Relaxed structures: P63mc ZnO(0001)B on P63/mmc WS2(0001)

4 cells of ZnO(0001)B on 4 of WS2(0001), with [2-1-10] along [11-20]; the film is strained by −2.0% and −2.0% in the plane and +2.0% along its normal. The learned potential PET-MAD placed the film on the substrate, for up to three pairs of terminations. DFT then relaxed up to 6 Å on each side of the interface, with the rest of the substrate held and the rest of the film rigid, and the same atoms of each slab alone.

The interface (36 O, 32 S, 16 W and 36 Zn atoms), relaxed in r2SCAN+rVV10:
120
Lattice="6.3348 0 0 -3.1674 5.4861 0 0 0 60.48" pbc="T T F"
S 1.585 0.913 7.2
S 4.752 0.913 7.2
S 0.001 3.656 7.2
S 3.169 3.656 7.2
W -0.001 1.827 8.761
W 3.167 1.827 8.761
W -1.584 4.57 8.761
W 1.583 4.57 8.761
S 1.584 0.914 10.324
S 4.751 0.914 10.324
S 0 3.657 10.324
S 3.168 3.657 10.324
S 0 1.829 13.376
S 3.167 1.829 13.376
S -1.584 4.572 13.376
S 1.584 4.572 13.376
W 1.584 0.914 14.938
W 4.751 0.914 14.938
W 0 3.657 14.938
W 3.167 3.657 14.938
S 0 1.829 16.5
S 3.167 1.829 16.5
S -1.584 4.572 16.5
S 1.584 4.572 16.5
S 1.584 0.914 19.586
S 4.751 0.914 19.586
S 0 3.657 19.586
S 3.167 3.657 19.586
W 0 1.829 21.148
W 3.167 1.829 21.148
W -1.584 4.572 21.148
W 1.584 4.572 21.148
S 1.584 0.914 22.71
S 4.751 0.914 22.71
S 0 3.657 22.71
S 3.167 3.657 22.71
S 0.004 0.007 25.808
S 3.166 0.007 25.808
S -1.583 2.749 25.804
S 1.585 2.746 25.808
W -0.006 1.839 27.373
W 3.175 1.84 27.372
W -1.583 4.569 27.372
W 1.585 4.577 27.358
S 0.013 0.014 28.931
S 3.156 0.014 28.93
S -1.583 2.749 28.949
S 1.585 2.735 28.932
Zn 1.568 4.601 30.831
O 4.736 0.84 31.788
O 1.569 0.943 31.772
O 0.074 3.738 31.788
O 3.062 3.738 31.787
Zn -1.6 2.773 32.215
Zn 0.091 0.09 32.584
Zn 3.046 0.09 32.584
Zn 1.568 2.649 32.584
O -1.601 2.774 34.285
O -0.017 0.031 34.513
O 3.151 0.031 34.513
O 1.567 2.774 34.513
Zn 4.734 0.992 35.124
Zn -0.057 3.665 35.124
Zn 3.19 3.665 35.124
Zn 1.567 0.945 35.176
O 1.566 0.946 37.098
O 4.734 0.946 37.098
O -0.018 3.689 37.098
O 3.15 3.689 37.098
Zn -0.018 0.032 37.79
Zn 3.15 0.032 37.79
Zn -1.601 2.775 37.79
Zn 1.566 2.775 37.79
O -0.017 0.032 39.751
O 3.151 0.032 39.751
O -1.6 2.775 39.751
O 1.567 2.775 39.751
Zn 1.567 0.946 40.441
Zn 4.735 0.946 40.441
Zn -0.016 3.689 40.441
Zn 3.151 3.689 40.441
O 1.566 0.946 42.402
O 4.734 0.946 42.402
O -0.018 3.689 42.402
O 3.15 3.689 42.402
Zn -0.018 0.032 43.094
Zn 3.15 0.032 43.094
Zn -1.601 2.775 43.094
Zn 1.566 2.775 43.094
O -0.017 0.032 45.055
O 3.151 0.032 45.055
O -1.6 2.775 45.055
O 1.567 2.775 45.055
Zn 1.567 0.946 45.745
Zn 4.735 0.946 45.745
Zn -0.016 3.689 45.745
Zn 3.151 3.689 45.745
O 1.566 0.946 47.706
O 4.734 0.946 47.706
O -0.018 3.689 47.706
O 3.15 3.689 47.706
Zn -0.018 0.032 48.398
Zn 3.15 0.032 48.398
Zn -1.601 2.775 48.398
Zn 1.566 2.775 48.398
O -0.016 0.036 50.322
O 3.154 0.05 50.364
O 1.579 2.77 50.363
O 4.724 2.774 50.363
Zn -0.015 3.694 50.961
Zn 1.529 0.925 51.092
Zn 4.777 0.929 51.091
Zn 3.15 3.737 51.086
O 1.539 0.932 53.03
O 4.773 0.946 53.028
O -0.015 3.702 53.024
O 3.145 3.741 53.024
Zn 3.162 0.089 53.33
Zn 1.605 2.757 53.331
Zn 4.691 2.772 53.329

The strained slab of P63mc ZnO(0001)B alone (36 O and 36 Zn atoms), relaxed in r2SCAN+rVV10:
72
Lattice="6.3348 0 0 -3.1674 5.4861 0 0 0 35.84" pbc="T T F"
Zn 3.15 1.867 6.673
O 1.658 1.005 7.562
O 4.643 1.005 7.561
O 3.151 3.59 7.561
O -0.016 3.696 7.648
Zn -0.017 0.038 7.974
Zn -1.501 2.839 8.399
Zn 1.468 2.839 8.4
Zn -0.016 5.41 8.4
O -0.017 0.037 10.069
O 3.151 0.044 10.331
O 1.573 2.777 10.331
O 4.728 2.776 10.33
Zn 1.521 0.925 10.932
Zn 4.78 0.925 10.932
Zn 3.151 3.747 10.932
Zn -0.017 3.694 10.978
O 1.566 0.951 12.905
O 4.734 0.951 12.905
O -0.017 3.694 12.905
O 3.15 3.694 12.905
Zn -0.018 0.037 13.597
Zn 3.15 0.037 13.597
Zn -1.601 2.78 13.597
Zn 1.566 2.78 13.597
O -0.016 0.037 15.557
O 3.151 0.037 15.557
O -1.6 2.78 15.557
O 1.567 2.78 15.557
Zn 1.568 0.951 16.248
Zn 4.735 0.951 16.248
Zn -0.016 3.694 16.248
Zn 3.151 3.694 16.248
O 1.566 0.951 18.209
O 4.734 0.951 18.209
O -0.017 3.694 18.209
O 3.15 3.694 18.209
Zn -0.018 0.037 18.901
Zn 3.15 0.037 18.901
Zn -1.601 2.78 18.901
Zn 1.566 2.78 18.901
O -0.016 0.037 20.862
O 3.151 0.037 20.862
O -1.6 2.78 20.862
O 1.567 2.78 20.862
Zn 1.568 0.951 21.552
Zn 4.735 0.951 21.552
Zn -0.016 3.694 21.552
Zn 3.151 3.694 21.552
O 1.566 0.951 23.513
O 4.734 0.951 23.513
O -0.017 3.694 23.513
O 3.15 3.694 23.513
Zn -0.018 0.037 24.205
Zn 3.15 0.037 24.205
Zn -1.601 2.78 24.205
Zn 1.566 2.78 24.205
O -0.016 0.041 26.128
O 3.154 0.055 26.171
O 1.579 2.775 26.17
O 4.725 2.779 26.17
Zn -0.015 3.699 26.768
Zn 1.529 0.929 26.899
Zn 4.777 0.934 26.898
Zn 3.15 3.742 26.893
O 1.539 0.936 28.837
O 4.773 0.951 28.835
O -0.014 3.707 28.831
O 3.145 3.746 28.831
Zn 3.162 0.094 29.137
Zn 1.605 2.761 29.138
Zn 4.691 2.777 29.136

The interface (36 O, 32 S, 16 W and 36 Zn atoms), relaxed in r2SCAN+rVV10:
120
Lattice="6.3348 0 0 -3.1674 5.4861 0 0 0 60.48" pbc="T T F"
S 1.585 0.913 6.599
S 4.752 0.913 6.599
S 0.001 3.656 6.599
S 3.169 3.656 6.599
W -0.001 1.827 8.161
W 3.167 1.827 8.161
W -1.584 4.57 8.161
W 1.583 4.57 8.161
S 1.584 0.914 9.723
S 4.751 0.914 9.723
S 0 3.657 9.723
S 3.168 3.657 9.723
S 0 1.829 12.776
S 3.167 1.829 12.776
S -1.584 4.572 12.776
S 1.584 4.572 12.776
W 1.584 0.914 14.338
W 4.751 0.914 14.338
W 0 3.657 14.338
W 3.167 3.657 14.338
S 0 1.829 15.899
S 3.167 1.829 15.899
S -1.584 4.572 15.899
S 1.584 4.572 15.899
S 1.584 0.914 18.986
S 4.751 0.914 18.986
S 0 3.657 18.986
S 3.167 3.657 18.986
W 0 1.829 20.547
W 3.167 1.829 20.547
W -1.584 4.572 20.547
W 1.584 4.572 20.547
S 1.584 0.914 22.109
S 4.751 0.914 22.109
S 0 3.657 22.109
S 3.167 3.657 22.109
S 1.565 2.716 25.174
S 4.733 2.714 25.177
S -0.017 5.461 25.175
S 3.147 5.461 25.176
W -0.016 1.803 26.741
W 3.146 1.803 26.74
W -1.603 4.545 26.729
W 1.565 4.541 26.739
S 1.565 2.716 28.295
S 4.732 2.723 28.296
S -0.024 5.456 28.294
S 3.154 5.455 28.295
O -0.035 1.766 30.925
O 3.066 1.76 30.925
O 1.518 4.452 30.925
Zn 3.282 0.019 31.52
Zn 6.087 0.023 31.517
Zn 4.682 2.449 31.515
Zn 1.517 2.66 31.53
O 1.512 2.653 33.541
O 4.679 2.668 33.462
O -0.086 5.387 33.463
O 3.11 5.389 33.462
Zn -0.066 1.742 34.164
Zn 3.09 1.741 34.164
Zn -1.656 4.48 34.174
Zn 1.513 4.476 34.164
O -0.072 1.737 36.126
O 3.095 1.737 36.126
O -1.656 4.48 36.126
O 1.511 4.48 36.126
Zn 1.512 2.651 36.817
Zn 4.679 2.651 36.817
Zn -0.072 5.395 36.817
Zn 3.095 5.395 36.817
O 1.51 2.651 38.778
O 4.678 2.651 38.778
O -0.073 5.394 38.778
O 3.094 5.394 38.778
Zn -0.073 1.737 39.47
Zn 3.094 1.737 39.47
Zn -1.657 4.48 39.47
Zn 1.51 4.48 39.47
O -0.072 1.737 41.43
O 3.095 1.737 41.43
O -1.656 4.48 41.43
O 1.511 4.48 41.43
Zn 1.512 2.651 42.121
Zn 4.679 2.651 42.121
Zn -0.072 5.395 42.121
Zn 3.095 5.395 42.121
O 1.51 2.651 44.082
O 4.678 2.651 44.082
O -0.073 5.394 44.082
O 3.094 5.394 44.082
Zn -0.073 1.737 44.774
Zn 3.094 1.737 44.774
Zn -1.657 4.48 44.774
Zn 1.51 4.48 44.774
O -0.072 1.737 46.734
O 3.095 1.737 46.734
O -1.656 4.48 46.734
O 1.511 4.48 46.734
Zn 1.512 2.651 47.425
Zn 4.679 2.651 47.425
Zn -0.072 5.395 47.425
Zn 3.095 5.395 47.425
O 1.512 2.724 49.395
O 4.679 2.656 49.356
O -0.012 5.364 49.394
O 3.037 5.365 49.394
Zn -0.045 1.725 49.98
Zn 3.068 1.724 49.98
Zn -1.656 4.515 49.981
Zn 1.512 4.484 50.32
O -0.074 1.749 51.921
O 3.102 1.746 51.921
O -1.655 4.482 51.922
Zn 4.681 2.657 52.215
O 1.515 4.489 52.418
Zn 1.515 2.493 52.881
Zn -3.092 5.485 52.883
Zn -0.216 5.484 52.884
O 1.514 0.832 53.931

The strained slab of P63mc ZnO(0001)B alone (36 O and 36 Zn atoms), relaxed in r2SCAN+rVV10:
72
Lattice="6.3348 0 0 -3.1674 5.4861 0 0 0 38.4" pbc="T T F"
O -0.059 1.739 7.689
O 3.054 1.737 7.69
O 1.498 4.436 7.685
Zn 3.295 0.015 8.318
Zn 6.037 0.017 8.315
Zn 4.664 2.395 8.307
Zn 1.498 2.638 8.256
O 4.668 2.649 10.249
O 1.501 2.637 10.297
O -0.094 5.374 10.256
O 3.096 5.373 10.253
Zn -0.07 1.73 10.949
Zn 3.071 1.731 10.949
Zn 1.501 4.449 10.95
Zn -1.667 4.463 10.957
O -0.081 1.722 12.91
O 3.086 1.722 12.91
O -1.665 4.465 12.91
O 1.502 4.465 12.91
Zn 1.502 2.636 13.6
Zn 4.67 2.636 13.6
Zn -0.081 5.379 13.6
Zn 3.086 5.379 13.6
O 1.501 2.636 15.561
O 4.669 2.636 15.561
O -0.083 5.379 15.561
O 3.085 5.379 15.561
Zn -0.083 1.722 16.254
Zn 3.085 1.722 16.254
Zn -1.667 4.465 16.254
Zn 1.501 4.465 16.254
O -0.081 1.722 18.214
O 3.086 1.722 18.214
O -1.665 4.465 18.214
O 1.502 4.465 18.214
Zn 1.502 2.636 18.904
Zn 4.67 2.636 18.904
Zn -0.081 5.379 18.904
Zn 3.086 5.379 18.904
O 1.501 2.636 20.865
O 4.669 2.636 20.865
O -0.083 5.379 20.865
O 3.085 5.379 20.865
Zn -0.083 1.722 21.558
Zn 3.085 1.722 21.558
Zn -1.667 4.465 21.558
Zn 1.501 4.465 21.558
O -0.081 1.722 23.518
O 3.086 1.722 23.518
O -1.665 4.465 23.518
O 1.502 4.465 23.518
Zn 1.502 2.636 24.208
Zn 4.67 2.636 24.208
Zn -0.081 5.379 24.208
Zn 3.086 5.379 24.208
O 4.67 2.64 26.139
O 1.503 2.708 26.178
O -0.022 5.349 26.177
O 3.028 5.349 26.177
Zn -0.054 1.71 26.764
Zn 3.059 1.709 26.764
Zn -1.666 4.5 26.764
Zn 1.503 4.469 27.104
O -0.083 1.734 28.705
O 3.093 1.73 28.705
O -1.664 4.466 28.705
Zn 4.671 2.642 28.999
O 1.505 4.474 29.201
Zn 1.506 2.477 29.664
Zn -3.102 5.47 29.667
Zn -0.225 5.469 29.668
O 1.504 0.816 30.715
